Relaxed structures: Amm2 SrNb6O16(010) on I4/mmm BaO2(001)

1 cell of SrNb6O16(010) on 4 of BaO2(001), with [100] along [100]; the film is strained by +2.4% and −1.8% in the plane and −0.2% along its normal. The learned potential PET-MAD placed the film on the substrate, for up to three pairs of terminations. DFT then relaxed up to 6 Å on each side of the interface, with the rest of the substrate held and the rest of the film rigid, and the same atoms of each slab alone.

The interface (24 Ba, 24 Nb, 112 O and 4 Sr atoms), relaxed in r2SCAN+rVV10:
164
Lattice="3.7904 0 0 0 15.1614 0 0 0 53.76" pbc="T T F"
O 3.787 3.781 6.727
O 3.787 7.572 6.727
O 3.787 11.362 6.727
O 3.787 15.152 6.727
Ba 1.89 1.881 7.486
Ba 1.89 5.672 7.486
Ba 1.89 9.462 7.486
Ba 1.89 13.252 7.486
O 3.784 3.783 8.221
O 3.784 7.573 8.221
O 3.784 11.364 8.221
O 3.784 15.154 8.221
O 1.892 1.896 10.124
O 1.892 5.687 10.124
O 1.892 9.477 10.124
O 1.892 13.268 10.124
Ba 3.787 3.784 10.866
Ba 3.787 7.574 10.866
Ba 3.787 11.365 10.866
Ba 3.787 15.155 10.866
O 1.895 1.895 11.603
O 1.895 5.686 11.603
O 1.895 9.476 11.603
O 1.895 13.266 11.603
O 0 0 13.519
O 0 3.79 13.519
O 0 7.581 13.519
O 0 11.371 13.519
Ba 1.895 1.895 14.264
Ba 1.895 5.686 14.264
Ba 1.895 9.476 14.264
Ba 1.895 13.266 14.264
O 0 0 15.009
O 0 3.79 15.009
O 0 7.581 15.009
O 0 11.371 15.009
O 1.895 1.895 16.926
O 1.895 5.686 16.926
O 1.895 9.476 16.926
O 1.895 13.266 16.926
Ba 0 0 17.671
Ba 0 3.79 17.671
Ba 0 7.581 17.671
Ba 0 11.371 17.671
O 1.895 1.895 18.416
O 1.895 5.686 18.416
O 1.895 9.476 18.416
O 1.895 13.266 18.416
O 0 0 20.332
O 0 3.79 20.332
O 0 7.581 20.332
O 0 11.371 20.332
Ba 1.876 1.916 21.06
Ba 1.875 5.673 21.058
Ba 1.922 9.449 21.064
Ba 1.923 13.287 21.062
O 3.751 3.791 21.803
O 0.004 7.626 21.82
O 0.046 11.348 21.82
O 0.011 15.146 21.816
O 1.75 1.994 23.644
O 1.711 5.637 23.61
O 2.409 13.126 23.794
O 2.383 9.54 24.018
Ba 3.646 0.262 24.516
Ba 3.636 3.804 24.464
Ba 0.416 11.384 24.493
Ba 3.626 7.281 24.59
O 1.733 13.607 24.997
O 1.754 2.046 25.124
O 1.744 5.568 25.087
O 1.689 9.108 25.228
O 1.989 11.457 26.8
O 0.096 13.451 26.819
O 0.022 9.308 26.916
O 2.078 0.237 27.095
Nb 2.021 13.381 27.172
Nb 1.997 9.543 27.273
O 2.761 5.925 27.352
O 2.254 3.189 28.009
Nb 2.131 1.462 28.521
O 1.894 8.108 28.496
O 0.217 1.065 28.77
Nb 2.534 5.077 28.829
O 2.094 10.417 29.136
O 2.036 13.347 29.055
O 0.508 4.716 29.303
O 2.241 6.461 30.388
Nb 2.149 8.454 30.417
O 2.102 1.145 30.534
O 0.176 8.8 30.461
Nb 2.07 11.703 30.481
O 0.177 12.066 30.497
Sr 0.199 14.626 30.669
O 2.076 10.286 31.741
O 2.094 13.39 31.762
O 2.114 3.837 31.881
O 0.205 1.637 32.256
Nb 2.097 2.06 32.304
O 0.2 5.665 32.324
Nb 2.049 5.868 32.4
O 2.095 7.88 32.435
O 2.096 0.304 33.623
Nb 2.103 9.649 33.744
O 0.196 13.252 33.734
Nb 2.037 13.45 33.65
O 0.207 9.228 33.791
O 2.1 11.433 34.093
O 2.109 2.729 34.312
O 2.111 5.829 34.296
Nb 2.132 0.891 35.601
O 0.212 1.165 35.6
Nb 2.112 4.132 35.597
O 0.214 4.475 35.603
Sr 0.206 7.112 35.593
O 2.101 8.842 35.596
O 2.127 14.05 35.601
O 2.11 2.724 36.885
O 2.11 5.838 36.901
O 2.099 11.424 37.102
O 0.205 9.217 37.401
Nb 2.097 9.641 37.449
O 0.2 13.246 37.469
Nb 2.049 13.448 37.546
O 2.095 0.299 37.58
Nb 2.037 5.869 38.795
O 2.096 7.884 38.768
O 0.207 1.647 38.936
Nb 2.103 2.068 38.889
O 0.196 5.671 38.879
O 2.1 3.852 39.239
O 2.111 13.409 39.442
O 2.109 10.309 39.458
O 2.101 1.262 40.742
O 2.127 6.47 40.746
Nb 2.132 8.472 40.746
O 0.212 8.746 40.745
Nb 2.112 11.713 40.742
O 0.214 12.056 40.748
Sr 0.206 14.693 40.738
O 2.108 10.292 41.983
O 2.104 3.996 42.113
O 2.106 13.335 42.101
O 0.207 1.891 42.432
Nb 2.104 2.154 42.499
Nb 2.093 5.847 42.668
O 2.102 7.883 42.752
O 0.208 5.921 42.87
O 2.102 0.538 43.728
O 0.205 9.465 43.844
Nb 2.098 9.721 44.032
Nb 2.069 13.4 44.033
O 0.201 13.664 43.972
O 2.104 2.915 44.515
O 2.095 11.566 44.517
O 2.106 5.689 44.645
Sr 0.207 7.185 45.156
O 2.103 8.661 45.535
Nb 2.108 0.934 45.634
O 0.212 1.153 45.869
O 2.106 14.272 45.865
Nb 2.103 4.045 45.975
O 0.212 4.66 46.351
O 2.111 2.57 47.027

The strained slab of Amm2 SrNb6O16(010) alone (24 Nb, 64 O and 4 Sr atoms), relaxed in r2SCAN+rVV10:
92
Lattice="3.7904 0 0 0 15.1614 0 0 0 34.56" pbc="T T F"
O 2.134 5.994 7.001
O 0.236 13.497 7.326
O 0.237 9.401 7.454
O 2.131 11.489 7.493
O 2.13 0.334 7.768
Nb 2.133 13.594 7.817
Nb 2.132 9.703 7.928
Nb 2.134 5.763 8.687
O 2.132 3.495 8.777
O 2.133 7.916 9.029
Nb 2.13 1.761 9.147
O 0.239 5.553 9.116
O 0.235 1.335 9.348
O 2.134 13.436 9.64
O 2.135 10.289 9.767
O 0.239 12.057 10.947
Nb 2.143 8.306 11.013
O 2.129 1.213 11.109
O 2.14 6.429 11.051
O 0.24 8.723 11.079
Nb 2.136 11.689 11.113
Sr 0.233 14.696 11.163
O 2.135 13.347 12.349
O 2.135 10.357 12.371
O 2.125 3.819 12.556
O 0.232 1.631 12.879
Nb 2.124 2.054 12.926
O 0.226 5.66 12.946
Nb 2.076 5.862 13.023
O 2.122 7.874 13.057
O 2.123 0.298 14.246
Nb 2.064 13.444 14.273
O 0.234 9.222 14.414
Nb 2.13 9.643 14.367
O 0.223 13.246 14.357
O 2.127 11.427 14.716
O 2.136 2.723 14.935
O 2.138 5.823 14.919
Nb 2.159 0.886 16.224
O 0.239 1.159 16.222
Nb 2.139 4.126 16.22
O 0.24 4.47 16.225
Sr 0.233 7.107 16.216
O 2.128 8.837 16.219
O 2.154 14.045 16.224
O 2.136 2.718 17.507
O 2.137 5.832 17.524
O 2.126 11.418 17.725
O 0.232 9.212 18.024
Nb 2.124 9.635 18.071
O 0.226 13.24 18.091
O 2.122 0.293 18.202
Nb 2.076 13.443 18.168
Nb 2.064 5.864 19.418
O 2.123 7.879 19.391
Nb 2.13 2.062 19.512
O 0.223 5.666 19.502
O 0.234 1.641 19.559
O 2.127 3.846 19.861
O 2.136 10.304 20.08
O 2.138 13.403 20.064
O 2.128 1.256 21.364
O 2.154 6.464 21.369
Nb 2.159 8.466 21.369
O 0.239 8.74 21.368
Nb 2.139 11.707 21.365
O 0.24 12.05 21.371
Sr 0.233 14.688 21.361
O 2.135 10.287 22.605
O 2.131 3.99 22.735
O 2.133 13.329 22.723
O 0.234 1.885 23.055
Nb 2.131 2.148 23.122
Nb 2.12 5.842 23.29
O 2.128 7.877 23.375
O 0.235 5.916 23.493
O 2.129 0.532 24.351
O 0.232 9.459 24.466
O 0.228 13.658 24.594
Nb 2.125 9.716 24.654
Nb 2.096 13.395 24.656
O 2.131 2.91 25.138
O 2.122 11.56 25.139
O 2.133 5.683 25.268
Sr 0.234 7.179 25.778
O 2.13 8.655 26.158
Nb 2.135 0.928 26.257
O 0.239 1.147 26.491
O 2.132 14.266 26.487
Nb 2.13 4.04 26.598
O 0.239 4.654 26.974
O 2.137 2.564 27.649

The interface (24 Ba, 24 Nb, 112 O and 4 Sr atoms), relaxed in r2SCAN+rVV10:
164
Lattice="3.7904 0 0 0 15.1614 0 0 0 53.76" pbc="T T F"
O 3.787 3.781 6.766
O 3.787 7.572 6.766
O 3.787 11.362 6.766
O 3.787 15.152 6.766
Ba 1.89 1.881 7.524
Ba 1.89 5.672 7.524
Ba 1.89 9.462 7.524
Ba 1.89 13.252 7.524
O 3.784 3.783 8.259
O 3.784 7.573 8.259
O 3.784 11.364 8.259
O 3.784 15.154 8.259
O 1.892 1.896 10.162
O 1.892 5.687 10.162
O 1.892 9.477 10.162
O 1.892 13.268 10.162
Ba 3.787 3.784 10.904
Ba 3.787 7.574 10.904
Ba 3.787 11.365 10.904
Ba 3.787 15.155 10.904
O 1.895 1.895 11.641
O 1.895 5.686 11.641
O 1.895 9.476 11.641
O 1.895 13.266 11.641
O 0 0 13.558
O 0 3.79 13.558
O 0 7.581 13.558
O 0 11.371 13.558
Ba 1.895 1.895 14.303
Ba 1.895 5.686 14.303
Ba 1.895 9.476 14.303
Ba 1.895 13.266 14.303
O 0 0 15.048
O 0 3.79 15.048
O 0 7.581 15.048
O 0 11.371 15.048
O 1.895 1.895 16.964
O 1.895 5.686 16.964
O 1.895 9.476 16.964
O 1.895 13.266 16.964
Ba 0 0 17.709
Ba 0 3.79 17.709
Ba 0 7.581 17.709
Ba 0 11.371 17.709
O 1.895 1.895 18.454
O 1.895 5.686 18.454
O 1.895 9.476 18.454
O 1.895 13.266 18.454
O 0 0 20.371
O 0 3.79 20.371
O 0 7.581 20.371
O 0 11.371 20.371
Ba 1.895 1.938 21.075
Ba 1.897 13.252 21.061
Ba 1.892 5.711 21.192
Ba 1.895 9.407 21.154
O 0.002 15.12 21.832
O 3.788 3.774 21.852
O 0 7.578 21.864
O 0.003 11.423 21.853
O 1.886 1.919 23.706
O 1.965 9.557 23.835
O 1.873 5.667 23.917
O 1.934 13.283 24.057
Ba 3.787 0.134 24.309
Ba 0.049 11.244 24.474
Ba 3.772 3.759 24.551
Ba 3.75 7.342 25.078
O 1.888 1.883 25.196
O 1.857 9.123 25.241
O 1.87 5.438 25.39
O 1.886 13.899 25.378
O 1.928 11.556 26.272
O 0.017 10.046 27.223
O 0.014 13.655 27.194
Nb 1.912 13.143 27.312
O 1.908 7.983 27.354
Nb 1.916 9.894 27.49
O 1.915 2.531 27.776
Sr 0.019 1.058 28.227
O 1.915 5.409 28.725
O 1.904 11.798 28.7
O 1.913 14.683 28.689
Nb 1.931 7.247 29.243
Nb 1.911 3.587 29.27
O 0.021 7.452 29.277
O 1.913 9.44 29.426
O 0.018 3.333 29.483
O 1.912 1.704 30.523
O 0.019 14.891 30.497
Nb 1.907 11.058 30.669
Nb 1.911 14.79 30.661
O 0.013 10.724 30.785
O 1.912 12.903 31.085
O 1.91 7.168 31.179
O 1.913 4.126 31.307
O 1.932 0.313 32.533
Nb 1.937 2.315 32.533
O 0.016 2.589 32.531
Nb 1.916 5.555 32.529
O 0.018 5.899 32.534
Sr 0.011 8.536 32.525
O 1.906 10.266 32.528
O 1.914 4.147 33.816
O 1.915 7.262 33.833
O 1.903 12.848 34.034
O 0.009 10.641 34.333
Nb 1.902 11.064 34.38
O 0.004 14.67 34.4
O 1.9 1.722 34.511
Nb 1.854 14.872 34.477
Nb 1.842 7.293 35.727
O 1.9 9.308 35.7
Nb 1.908 3.491 35.821
O 0.001 7.095 35.811
O 0.012 3.071 35.868
O 1.905 5.276 36.17
O 1.914 11.733 36.389
O 1.915 14.833 36.373
Sr 0.011 0.955 37.67
O 1.906 2.685 37.673
O 1.932 7.893 37.678
Nb 1.937 9.896 37.678
O 0.016 10.169 37.676
Nb 1.916 13.136 37.674
O 0.018 13.48 37.679
O 1.914 11.728 38.962
O 1.915 14.842 38.978
O 1.903 5.267 39.179
O 0.009 3.06 39.478
Nb 1.902 3.484 39.526
O 0.004 7.089 39.546
Nb 1.854 7.291 39.622
O 1.9 9.303 39.657
O 1.9 1.727 40.845
Nb 1.842 14.874 40.872
O 0.012 10.652 41.013
Nb 1.908 11.072 40.966
O 0.001 14.676 40.956
O 1.905 12.857 41.315
O 1.916 4.231 41.524
O 1.914 7.223 41.552
Sr 0.014 8.569 42.711
O 0.018 2.524 42.849
Nb 1.92 5.564 42.75
O 1.908 10.251 42.787
O 1.918 0.249 42.872
Nb 1.921 2.093 42.933
O 0.019 5.917 42.951
O 1.912 4.169 44.138
O 1.914 7.358 44.25
O 0.013 10.332 44.552
Nb 1.911 10.77 44.757
O 1.915 1.764 44.928
O 0.019 14.596 44.859
O 1.912 12.506 45.119
Nb 1.912 14.771 45.301
Nb 1.909 3.635 45.948
Nb 1.914 7.489 46.066
O 1.911 9.402 46.178
O 0.02 3.327 46.434
O 1.914 5.417 46.449
O 0.019 7.406 46.562
O 1.911 14.948 46.989

The strained slab of Amm2 SrNb6O16(010) alone (24 Nb, 64 O and 4 Sr atoms), relaxed in r2SCAN+rVV10:
92
Lattice="3.7904 0 0 0 15.1614 0 0 0 34.56" pbc="T T F"
O 1.91 11.592 6.896
O 0.016 13.669 7.596
Nb 1.911 13.054 7.959
O 1.909 8.125 8.054
O 0.014 10.18 8.055
Nb 1.908 9.948 8.287
O 1.91 2.513 8.399
Sr 0.014 1.023 8.738
O 1.911 14.694 9.296
O 1.91 5.418 9.428
O 1.909 11.914 9.416
Nb 1.908 3.561 9.905
Nb 1.912 7.253 9.898
O 0.015 7.515 9.957
O 0.014 3.301 10.111
O 1.909 9.525 10.195
O 0.015 14.945 11.076
O 1.91 1.732 11.189
Nb 1.902 14.859 11.265
Nb 1.911 11.15 11.42
O 0.014 10.869 11.494
O 1.911 7.171 11.833
O 1.911 12.989 11.804
O 1.913 4.136 11.959
O 1.933 0.316 13.194
Nb 1.937 2.318 13.194
O 0.017 2.592 13.193
Nb 1.917 5.559 13.19
O 0.019 5.902 13.196
Sr 0.012 8.539 13.186
O 1.907 10.269 13.189
O 1.915 4.15 14.478
O 1.915 7.265 14.494
O 1.904 12.851 14.695
O 0.01 10.644 14.994
Nb 1.903 11.068 15.042
O 0.005 14.673 15.062
Nb 1.855 14.875 15.139
O 1.901 1.726 15.173
Nb 1.843 7.296 16.389
O 1.901 9.311 16.361
O 0.013 3.074 16.529
Nb 1.909 3.495 16.482
O 0.001 7.098 16.472
O 1.905 5.279 16.832
O 1.916 14.836 17.035
O 1.915 11.736 17.051
Sr 0.012 0.959 18.331
O 1.907 2.688 18.335
O 1.933 7.896 18.339
Nb 1.937 9.899 18.339
O 0.017 10.173 18.338
Nb 1.917 13.139 18.335
O 0.019 13.483 18.341
O 1.915 11.731 19.623
O 1.915 14.845 19.64
O 1.904 5.27 19.841
O 0.01 3.064 20.14
Nb 1.903 3.487 20.187
O 0.005 7.092 20.207
Nb 1.855 7.294 20.284
O 1.901 9.306 20.318
O 1.901 1.73 21.507
Nb 1.843 14.877 21.534
Nb 1.909 11.075 21.628
O 0.001 14.679 21.617
O 0.013 10.655 21.675
O 1.905 12.86 21.977
O 1.917 4.234 22.185
O 1.914 7.226 22.214
Nb 1.921 5.568 23.412
Sr 0.015 8.572 23.372
O 1.909 10.255 23.449
O 1.919 0.252 23.534
O 0.019 2.527 23.511
Nb 1.922 2.097 23.594
O 0.02 5.92 23.612
O 1.913 4.172 24.799
O 1.915 7.361 24.911
O 0.014 10.336 25.214
Nb 1.911 10.773 25.418
O 0.02 14.599 25.521
O 1.916 1.767 25.59
O 1.913 12.51 25.781
Nb 1.913 14.774 25.962
Nb 1.91 3.638 26.61
Nb 1.915 7.493 26.728
O 1.912 9.405 26.84
O 0.021 3.33 27.095
O 1.915 5.421 27.11
O 0.019 7.409 27.223
O 1.912 14.951 27.651
